Relaxed structures from a DFT study of these cases:
- an O vacancy near the interface of amorphous SiO2 on amorphous InGaZnO4 (model 2)
- an O vacancy with added 2 H near the interface of amorphous SiO2 on amorphous InGaZnO4 (model 2)

They can include metastable forms and reference structures, such as a clean host or a free molecule. Learned potentials proposed many of the starting structures, and made any amorphous part.

A periodic cell (Ga20H2In20O149Si35Zn20, charge +3, net moment 1 μB), relaxed in HSE06:
246
Lattice="11 0 0 0 11 0 0 0 26.7144" pbc="T T T"
O 4.821 3.11 0.046
In 8.36 5.705 0.022
In 0.001 9.227 0.058
O 3.655 9.202 0.055
Zn 9.064 1.266 0.224
O 7.062 1.44 0.241
O 1.418 6.921 0.173
Zn 10.838 3.53 0.61
O 7.3 3.937 0.593
O 6.723 6.88 0.727
O 6.898 9.451 0.874
Zn 5.953 0.1 0.951
O 9.77 10.668 0.979
Ga 2.637 10.601 1.073
Zn 2.939 7.768 1.168
O 9.967 8.007 1.393
Zn 0.093 6.477 1.728
O 4.298 0.094 1.798
O 9.657 2.512 1.829
Zn 2.477 2.635 1.777
O 4.009 6.363 1.787
O 1.631 9.174 1.788
O 1.107 4.206 2.016
O 1.683 0.921 2.09
O 9.245 5.479 2.051
In 8.587 9.334 2.26
Zn 10.617 0.81 2.443
In 8.03 3.54 2.638
In 5.825 6.764 2.631
O 3.538 3.426 3.124
In 2.878 5.386 3.21
O 6.721 2.15 3.402
O 1.217 6.835 3.382
O 7.633 7.748 3.412
Ga 4.674 10.295 3.479
O 9.049 10.949 3.509
O 6.913 5.199 3.612
Ga 1.789 8.639 3.612
O 3.685 8.75 3.599
Ga 8.665 6.131 3.738
O 6.492 10.305 3.689
In 0.175 3.603 3.784
Zn 4.932 2.474 4.028
Zn 2.028 0.778 4.102
O 0.345 1.671 4.287
O 3.931 0.693 4.442
Ga 7.475 0.774 4.388
O 9.323 4.176 4.398
O 4.548 6.32 4.476
O 1.032 10.024 4.596
O 1.713 4.694 5.039
Zn 6.971 8.803 5.143
Zn 10.144 0.163 5.154
Ga 5.944 5.286 5.316
O 9.615 6.648 5.337
Ga 3.99 7.802 5.569
O 2.091 7.955 5.643
O 8.713 1.462 5.652
O 4.823 3.757 5.693
In 0.674 6.464 5.774
O 5.121 9.222 5.849
Ga 2.985 3.729 6.048
O 6.764 6.926 6.032
O 8.47 9.744 5.987
O 6.226 1.156 6.2
O 2.69 1.927 6.418
O 7.305 4.498 6.39
In 4.429 0.17 6.453
In 9.068 3.32 6.48
Ga 1.268 9.616 6.463
Ga 8.356 6.178 6.722
O 0.131 0.098 6.88
O 0.054 3.159 7.084
Zn 7.833 0.565 7.238
O 4.193 6.772 7.181
Ga 1.03 1.618 7.251
Zn 6.17 2.962 7.253
O 2.808 10.096 7.308
Ga 9.24 9.046 7.447
O 0.039 8.553 7.514
O 2.826 4.207 7.818
O 9.44 5.183 7.928
Zn 5.955 7.288 7.888
O 1.225 6.304 7.966
O 8.385 7.549 8.118
O 7.918 2.446 8.171
Zn 0.362 4.584 8.347
Ga 3.053 5.987 8.331
Zn 3.448 2.427 8.497
O 4.608 0.702 8.591
O 8.519 10.317 8.654
O 1.736 1.6 8.989
O 5.583 8.816 8.998
O 5.273 3.186 9.118
O 6.677 5.85 9.113
In 3.761 9.778 9.111
Ga 0.743 7.849 9.153
Ga 8.552 6.128 9.465
O 2.623 7.961 9.605
O 9.973 1.848 9.89
Ga 8.459 2.89 9.865
Zn 9.938 10.937 9.877
Ga 5.503 4.789 10.001
O 3.779 5.58 10.062
In 7.226 9.314 10.056
Ga 0.693 2.254 10.31
O 0.985 4.103 10.338
O 10.562 6.896 10.279
O 0.287 9.488 10.3
In 5.257 1.423 10.463
O 8.87 4.582 10.556
O 8.07 7.501 10.927
O 3.57 10.801 10.996
O 7.283 2.169 11.158
Ga 3.453 7.246 11.196
Zn 10.583 5.143 11.307
O 6.13 10.629 11.348
O 3.774 2.89 11.406
O 8.829 10.18 11.383
Ga 2.54 4.388 11.488
In 9.884 8.403 11.675
In 1.658 10.338 11.677
O 0.805 1.208 11.779
O 5.95 4.853 11.807
O 5.131 7.753 11.94
O 2.378 6.091 12.131
H 3.672 2.576 12.315
In 6.823 6.604 12.335
O 2.694 8.655 12.412
In 7.647 0.52 12.493
In 4.591 9.696 12.572
Zn 6.761 3.416 12.783
O 1.736 3.697 13.017
O 10.67 5.936 13.116
Zn 1.454 7.322 13.285
O 6.05 1.72 13.45
O 0.083 8.814 13.402
H 9.788 6.181 13.468
In 0.974 1.878 13.736
O 8.199 7.079 13.815
O 1.608 10.906 13.881
O 10.232 2.999 13.991
O 7.902 4.256 14.045
O 7.959 10.581 14.218
O 4.883 10.543 14.361
In 0.745 4.706 14.571
Si 0.586 9.865 14.575
Si 5.237 1.062 14.707
O 3.844 1.934 14.858
Si 9.014 3.528 14.908
O 1.611 6.531 15.173
O 10.401 10.764 15.188
Si 8.008 7.48 15.359
O 1.539 3.014 15.522
O 6.399 7.944 15.453
O 3.732 8.004 15.452
Si 8.865 10.292 15.481
O 8.95 8.698 15.77
O 1.327 9.051 15.756
O 8.416 2.401 15.873
O 9.91 4.634 15.895
Si 3.05 2.736 16.015
Si 5.058 7.445 16.047
O 6.04 1.24 16.108
Si 2.184 7.741 16.067
O 3.835 4.139 16.297
O 8.184 6.377 16.519
Si 7.508 1.399 16.765
O 8.285 10.988 16.81
O 5.032 6.302 17.085
Si 9.296 5.43 17.23
O 2.897 1.875 17.347
Si 4.745 4.719 17.488
O 6.183 4.058 17.556
O 2.46 7.538 17.614
O 10.379 6.254 18.093
O 8.647 4.35 18.202
O 7.447 1.968 18.273
O 0.631 0.788 18.361
Si 1.947 1.739 18.639
Si 7.314 3.537 18.604
O 4.005 4.63 18.884
O 1.426 3.171 19.181
Si 2.52 7.87 19.215
O 9.911 9.74 19.286
O 2.956 9.389 19.478
Si 10.835 0.057 19.584
O 2.945 1.034 19.693
Si 10.77 6.507 19.684
O 1.086 7.432 19.757
O 3.647 6.972 19.902
O 6.969 3.821 20.12
Si 3.815 5.424 20.291
O 9.887 1.12 20.37
O 0.024 5.059 20.369
O 9.662 7.401 20.45
Si 2.598 10.651 20.445
Si 1.201 3.954 20.587
Si 9.313 8.977 20.629
O 1.005 10.608 20.62
O 2.53 4.781 20.995
O 7.73 9.05 20.978
O 5.11 5.334 21.202
Si 6.396 4.42 21.502
O 0.966 2.839 21.733
Si 9.416 0.574 21.833
O 9.866 9.966 21.848
O 3.304 10.685 21.861
O 7.803 0.517 21.968
O 7.475 5.354 22.204
O 5.689 9.846 22.288
Si 7.278 9.986 22.252
O 5.905 3.149 22.352
O 10.079 1.508 22.964
Si 4.444 10.584 22.973
Si 0.499 2.268 23.168
O 8.84 7.371 23.344
O 9.73 5.013 23.408
Si 8.329 5.833 23.483
O 4.968 0.993 23.559
Si 5.377 2.537 23.718
O 7.872 9.675 23.739
O 1.425 1.228 24.026
O 0.554 3.495 24.209
O 3.825 9.726 24.179
O 4.02 3.28 24.251
O 1.021 6.009 24.447
Si 8.916 8.608 24.38
Si 10.85 4.895 24.529
O 6.523 2.78 24.845
O 10.351 9.12 24.84
O 7.582 5.562 24.859
O 3.271 7.267 25.025
Si 4.077 8.642 25.319
O 5.665 8.346 25.419
Si 1.245 1.279 25.646
Si 2.136 6.262 25.582
Si 3.546 3.433 25.773
O 8.24 8.074 25.799
O 2.845 4.852 26.023
O 10.256 4.905 26.066
O 10.845 1.876 26.189
O 2.452 2.293 26.29
O 1.533 10.807 26.263
Si 6.427 2.872 26.456
Si 6.808 8.223 26.528

A periodic cell (Ga20H2In20O149Si35Zn20, charge -1, net moment 1 μB), relaxed in HSE06:
246
Lattice="11 0 0 0 11 0 0 0 26.7144" pbc="T T T"
O 6.935 1.392 0.097
In 8.34 5.689 0.061
In 10.994 9.033 0.076
O 3.521 9.072 0.111
Zn 8.999 1.129 0.193
O 7.214 3.89 0.507
Zn 10.688 3.497 0.623
O 6.716 6.876 0.722
O 6.821 9.446 0.909
Zn 5.881 0.111 0.972
O 9.745 10.541 0.973
Ga 2.534 10.543 1.099
Zn 2.677 7.582 1.238
O 9.773 7.836 1.327
O 9.465 2.374 1.718
O 3.98 6.277 1.712
O 4.221 0.024 1.8
Zn 2.308 2.589 1.755
O 1.461 9.185 1.803
O 0.953 4.07 2.026
O 1.618 0.866 2.14
O 9.035 5.317 2.053
Zn 10.714 6.53 2.348
In 8.518 9.222 2.274
Zn 10.539 0.76 2.43
In 7.89 3.423 2.591
In 5.741 6.675 2.6
O 3.529 3.369 2.947
O 1.505 6.845 2.933
In 2.874 5.286 3.222
O 6.589 2.007 3.365
O 7.473 7.645 3.453
Ga 4.545 10.279 3.487
O 8.923 10.821 3.528
O 6.746 5.075 3.642
Ga 1.63 8.597 3.641
O 3.526 8.774 3.733
Ga 8.489 5.975 3.811
O 6.342 10.195 3.777
In 0.092 3.651 3.867
Zn 4.795 2.415 4.018
O 0.148 1.658 4.216
Zn 1.896 0.828 4.265
Ga 7.349 0.668 4.416
O 9.132 4.053 4.372
O 4.447 6.286 4.433
O 10.077 6.693 4.396
O 3.842 0.642 4.507
O 0.908 10.02 4.617
Zn 10.082 0.121 5.143
O 1.57 4.669 5.095
Zn 6.869 8.683 5.128
Ga 5.736 5.156 5.334
Ga 3.71 7.733 5.476
O 1.784 7.801 5.545
O 8.606 1.349 5.638
O 4.565 3.669 5.589
O 5.02 9.024 6.001
In 0.252 6.353 6.112
O 8.298 9.573 6.107
Ga 2.779 3.637 6.156
O 6.631 6.738 6.151
O 6.149 0.972 6.259
O 2.35 1.827 6.297
In 9.004 3.251 6.392
O 7.037 4.233 6.418
In 4.285 0.087 6.535
Ga 1.089 9.498 6.471
O 10.991 10.993 6.921
O 9.536 5.322 7.104
O 3.939 6.696 7.053
Zn 7.841 0.393 7.275
Zn 6.148 2.695 7.285
Ga 7.729 5.806 7.331
O 2.684 9.893 7.288
Ga 0.879 1.51 7.422
O 10.851 3.025 7.391
O 10.868 8.336 7.45
Zn 5.534 7.748 7.524
Ga 9.053 8.841 7.57
O 2.815 4.128 7.914
O 8.045 2.278 8.135
O 1.039 6.103 8.195
Ga 2.945 5.963 8.386
O 8.203 7.42 8.372
O 4.404 0.598 8.622
Zn 10.903 4.542 8.605
O 8.382 10.134 8.78
Zn 3.324 2.519 8.901
O 5.397 3.053 9.026
O 1.635 1.476 9.104
O 7.167 5.277 9.068
O 5.399 8.687 9.133
Ga 0.638 7.815 9.24
In 3.534 9.695 9.197
O 2.55 7.733 9.565
Ga 8.593 2.693 9.817
O 4.152 5.755 9.829
Ga 8.676 6.197 9.843
Ga 5.638 4.652 9.907
O 0.51 9.58 10.036
Zn 9.85 10.576 10.013
O 9.947 1.507 10.207
O 9.462 4.395 10.154
In 7.09 8.999 10.24
O 10.293 7.091 10.265
In 5.256 1.317 10.442
Ga 0.676 1.984 10.559
O 3.692 2.635 10.883
O 1.016 3.774 10.939
O 7.359 2.134 11.113
O 3.482 10.547 11.096
Ga 3.643 7.057 11.153
O 7.834 7.155 11.205
O 6.104 10.6 11.31
O 8.743 9.745 11.522
Ga 2.716 3.879 11.713
O 5.956 4.739 11.723
In 1.548 10.097 11.759
Zn 10.55 4.674 11.929
O 0.916 1.09 12.142
O 5.193 7.762 12.057
O 2.913 5.666 12.234
In 9.621 7.952 12.275
O 2.632 8.248 12.28
In 7.639 0.392 12.424
Zn 6.912 3.375 12.668
In 6.659 6.401 12.786
In 4.353 9.597 12.796
O 10.711 6.301 12.883
Zn 1.438 6.977 13.171
O 0.253 9.077 13.302
O 6.205 1.813 13.493
O 2.62 3.438 13.498
O 10.321 3.424 13.636
O 8.043 4.688 13.621
O 2.414 10.447 13.834
O 8.889 0.583 13.946
In 0.98 2.124 13.911
O 8.066 7.567 13.881
In 3.605 5.101 14.228
H 5.296 5.646 14.193
O 5.528 10.475 14.203
Si 1.097 9.826 14.495
Si 9.17 4.047 14.619
Si 5.595 0.983 14.747
O 0.15 0.042 15.047
O 2.278 6.505 15.04
O 4.16 1.579 15.22
Si 9.52 10.882 15.211
Si 8.121 8.076 15.414
O 9.107 9.343 15.42
O 8.362 2.957 15.511
O 4.034 8.324 15.718
O 1.392 8.847 15.746
O 1.643 2.455 15.77
O 9.872 4.982 15.772
O 6.601 8.353 15.873
Si 2.536 7.757 16.035
O 6.567 1.116 16.053
Si 3.178 2.445 16.139
O 3.882 4.005 16.179
Si 7.965 1.772 16.523
O 9.13 0.661 16.566
O 8.665 7.085 16.551
Si 5.294 7.867 16.651
O 5.182 6.227 16.768
Si 9.397 5.772 17.1
Si 4.711 4.805 17.371
O 2.558 7.47 17.623
O 3.211 1.952 17.669
O 5.976 3.953 17.809
O 7.899 2.314 18.044
O 8.377 4.923 18.015
H 5.258 8.449 17.994
O 10.568 6.229 18.122
O 0.781 0.793 18.398
Si 7.408 3.758 18.536
O 3.725 4.928 18.62
Si 2.055 1.776 18.769
O 1.44 3.194 19.24
Si 2.574 7.928 19.175
O 9.898 9.784 19.235
O 2.979 9.472 19.396
Si 10.88 0.063 19.542
Si 10.865 6.566 19.684
O 1.132 7.555 19.764
O 2.916 1.084 19.959
O 3.647 7.087 20.024
O 7.308 3.795 20.139
Si 3.832 5.497 20.134
O 9.944 1.145 20.32
O 9.702 7.441 20.416
O 0.153 5.161 20.455
Si 2.576 10.604 20.495
Si 1.288 4.008 20.629
Si 9.315 9.006 20.579
O 0.981 10.522 20.614
O 5.281 5.3 20.74
O 7.726 9.072 20.935
O 2.684 4.758 20.984
Si 6.479 4.441 21.369
Si 9.418 0.608 21.764
O 1.011 2.899 21.769
O 9.844 9.998 21.804
O 7.8 0.552 21.874
O 3.232 10.433 21.927
O 5.812 3.267 22.242
O 7.378 5.441 22.221
Si 7.281 10.025 22.206
O 5.692 9.889 22.294
O 10.061 1.545 22.9
Si 4.423 10.594 22.985
Si 0.481 2.289 23.163
O 4.85 1.103 23.336
O 8.794 7.404 23.346
O 9.64 5.007 23.39
Si 8.268 5.872 23.498
Si 5.27 2.627 23.6
O 7.886 9.742 23.687
O 1.385 1.232 24.007
O 3.92 3.353 24.167
O 0.482 3.499 24.208
O 0.947 6.014 24.285
O 3.919 9.894 24.332
Si 8.88 8.651 24.378
Si 10.783 4.907 24.501
O 6.428 2.801 24.725
O 3.23 7.352 24.782
O 10.32 9.13 24.84
O 7.543 5.614 24.882
Si 2.07 6.388 25.388
Si 4.012 8.659 25.359
O 5.591 8.32 25.458
Si 1.196 1.283 25.639
Si 3.444 3.524 25.702
O 8.16 8.169 25.77
O 2.776 4.976 25.897
O 10.214 4.904 26.033
O 10.768 1.834 26.15
O 2.35 2.389 26.231
O 1.542 10.833 26.246
Si 6.337 2.858 26.349
Si 6.753 8.228 26.547
O 4.74 3.154 26.638
O 1.327 7.163 26.585

A periodic cell (Ga20In20O150Si35Zn20), relaxed in r2SCAN:
245
Lattice="11 0 0 0 11 0 0 0 26.7144" pbc="T T T"
O 4.753 3.108 0.033
In 8.242 5.689 0.011
O 1.334 6.964 0.112
In 0.011 9.145 0.144
O 3.584 9.112 0.157
Zn 8.956 1.17 0.265
O 6.954 1.37 0.324
Zn 10.697 3.451 0.578
O 7.232 3.89 0.565
O 6.635 6.889 0.733
O 6.875 9.49 0.878
O 9.739 10.607 1.01
Ga 2.603 10.562 1.158
Zn 2.817 7.698 1.281
O 9.88 7.912 1.434
Zn 6.03 0.151 1.505
Zn 2.348 2.628 1.73
Zn 0.006 6.332 1.651
O 9.535 2.428 1.795
O 3.916 6.247 1.755
O 1.503 9.165 1.809
O 0.966 4.17 1.934
O 9.114 5.423 2.015
O 4.204 10.996 1.966
O 1.587 0.91 2.111
In 8.529 9.293 2.283
Zn 10.543 0.781 2.481
In 5.693 6.739 2.624
In 7.961 3.511 2.652
O 3.393 3.376 3.109
O 1.191 6.737 3.17
In 2.81 5.36 3.306
O 6.614 2.118 3.393
O 7.452 7.764 3.404
O 6.401 10.39 3.515
O 6.825 5.174 3.594
Ga 1.587 8.511 3.636
O 3.488 8.611 3.58
O 8.987 10.895 3.556
Ga 8.559 6.164 3.667
Ga 4.552 10.142 3.702
In 0.172 3.621 3.792
Zn 4.797 2.42 4.006
Zn 1.938 0.764 4.139
O 0.255 1.665 4.309
O 9.284 4.13 4.363
O 3.826 0.672 4.502
Ga 7.37 0.755 4.451
O 4.452 6.264 4.479
O 0.943 9.972 4.599
O 1.59 4.657 5.149
Zn 10.102 0.129 5.182
O 9.438 6.788 5.173
Zn 6.889 8.709 5.188
Ga 5.847 5.201 5.307
Ga 3.818 7.766 5.55
O 4.707 3.683 5.648
O 1.863 7.763 5.611
O 4.979 9.267 5.559
O 8.671 1.415 5.65
O 6.615 6.859 6.032
O 8.304 9.703 6.075
O 6.191 1.067 6.189
Ga 2.879 3.662 6.166
In 0.344 6.337 6.185
O 7.263 4.41 6.332
In 9.15 3.268 6.439
In 4.277 0.261 6.541
O 2.54 1.854 6.465
Ga 1.168 9.489 6.46
Ga 8.256 6.122 6.622
O 0.066 10.986 6.906
Zn 6.222 2.893 7.217
O 9.781 5.213 7.238
O 4.08 6.828 7.155
O 2.773 9.907 7.243
Zn 7.808 0.454 7.292
O 10.922 8.379 7.443
Ga 0.973 1.471 7.45
O 10.957 2.974 7.51
Ga 9.113 8.959 7.528
O 2.883 4.205 7.902
Zn 5.888 7.109 7.956
O 8.023 2.328 8.112
O 8.338 7.375 8.059
O 1.117 6.149 8.241
Ga 2.985 6.038 8.386
O 4.485 0.635 8.618
Zn 3.338 2.542 8.84
Zn 0.056 4.513 8.75
O 8.369 10.154 8.769
O 5.539 8.733 8.925
O 5.439 3.126 8.983
O 6.823 5.651 9.001
O 1.702 1.404 9.145
In 3.674 9.68 9.134
Ga 0.625 7.842 9.24
Ga 8.559 6.216 9.621
O 2.554 7.846 9.599
Ga 8.543 2.717 9.812
Ga 5.574 4.696 9.946
O 4.051 5.772 9.895
O 9.291 4.444 10.124
O 10.238 7.037 10.138
O 0.364 9.542 10.119
Zn 9.764 10.627 10.058
O 9.919 1.551 10.169
In 6.971 9.045 10.341
In 5.269 1.427 10.428
Ga 0.658 2.012 10.498
O 3.679 2.75 10.806
O 0.948 3.865 10.75
O 3.475 10.574 11.025
O 7.313 2.181 11.118
O 7.842 7.193 11.08
Ga 3.62 7.139 11.177
O 6.035 10.696 11.338
O 8.66 9.8 11.542
Ga 2.659 3.984 11.608
In 1.556 10.139 11.701
Zn 10.437 4.734 11.845
O 5.868 4.773 11.773
O 5.259 7.926 11.847
O 0.889 1.13 12.076
In 9.64 7.98 12.126
O 2.884 5.731 12.251
O 2.673 8.304 12.351
In 7.572 0.438 12.492
Zn 6.909 3.44 12.685
In 6.674 6.472 12.71
O 10.726 6.343 12.791
In 4.353 9.7 12.775
Zn 1.399 7.072 13.199
O 0.271 9.101 13.278
O 2.561 3.43 13.373
O 6.157 1.899 13.51
O 8.074 4.78 13.526
O 10.325 3.505 13.569
O 8.983 0.764 13.849
O 8.149 7.623 13.762
O 2.418 10.554 13.782
In 0.925 2.128 13.864
In 3.44 5.083 14.23
O 5.608 10.523 14.185
O 5.259 6.225 14.369
Si 1.12 9.884 14.453
Si 9.171 4.125 14.557
Si 5.594 1.035 14.77
O 0.157 0.091 14.999
Si 9.516 0.001 15.136
O 2.145 6.503 15.073
O 4.128 1.554 15.235
Si 8.156 8.12 15.301
O 8.944 9.516 15.313
O 8.299 3.047 15.409
O 4.014 8.247 15.579
O 1.611 2.514 15.71
Si 5.285 7.239 15.666
O 1.433 8.933 15.719
O 9.859 5.019 15.75
O 6.59 8.147 15.753
Si 2.509 7.778 16.023
O 6.581 1.192 16.06
Si 3.131 2.439 16.126
O 3.851 4.006 16.142
O 8.857 7.241 16.448
O 9.173 0.797 16.492
Si 7.985 1.884 16.48
O 5.073 6.238 16.927
Si 9.39 5.857 17.061
Si 4.646 4.758 17.402
O 2.541 7.519 17.604
O 3.138 1.97 17.659
O 5.926 3.904 17.799
O 8.23 5.102 17.908
O 7.994 2.454 17.99
O 10.541 6.206 18.148
O 0.734 0.792 18.427
Si 7.392 3.854 18.493
O 3.664 4.818 18.66
Si 2.011 1.777 18.79
Si 2.588 7.91 19.172
O 1.392 3.185 19.281
O 9.871 9.782 19.296
O 2.989 9.453 19.422
Si 10.86 0.059 19.594
Si 10.857 6.55 19.708
O 1.154 7.505 19.776
O 2.903 1.08 19.955
O 3.681 7.045 19.977
O 7.315 3.852 20.101
Si 3.799 5.452 20.153
O 9.935 1.136 20.402
O 0.097 5.14 20.494
O 9.716 7.431 20.463
Si 2.58 10.598 20.504
Si 9.319 8.99 20.648
O 0.983 10.51 20.641
Si 1.244 4.002 20.669
O 5.223 5.206 20.806
O 2.626 4.776 21.026
O 7.734 9.035 21.032
Si 6.506 4.436 21.378
Si 9.418 0.586 21.848
O 0.989 2.894 21.822
O 9.861 9.977 21.88
O 3.256 10.452 21.932
O 7.798 0.516 21.98
O 7.424 5.488 22.159
O 5.972 3.254 22.343
Si 7.285 9.982 22.302
O 5.697 9.821 22.389
O 10.058 1.529 22.988
Si 4.424 10.577 23.015
Si 0.48 2.281 23.22
O 4.896 1.078 23.356
O 9.655 4.971 23.412
O 8.861 7.373 23.391
Si 8.282 5.852 23.474
Si 5.366 2.582 23.664
O 7.896 9.691 23.787
O 1.404 1.22 24.051
O 4.01 3.318 24.231
O 0.503 3.494 24.281
O 3.854 9.877 24.344
O 0.944 6.023 24.412
Si 8.913 8.604 24.443
Si 10.782 4.9 24.542
O 7.491 5.552 24.821
O 6.476 2.678 24.852
O 10.348 9.103 24.912
O 3.189 7.345 24.956
O 5.613 8.34 25.438
Si 4.028 8.675 25.392
Si 2.079 6.313 25.531
Si 1.208 1.245 25.678
Si 3.495 3.462 25.752
O 8.187 8.05 25.825
O 2.807 4.901 25.958
O 10.181 4.917 26.078
O 10.77 1.798 26.184
O 2.377 2.337 26.28
O 1.551 10.793 26.297
Si 6.354 2.789 26.473
Si 6.751 8.257 26.562
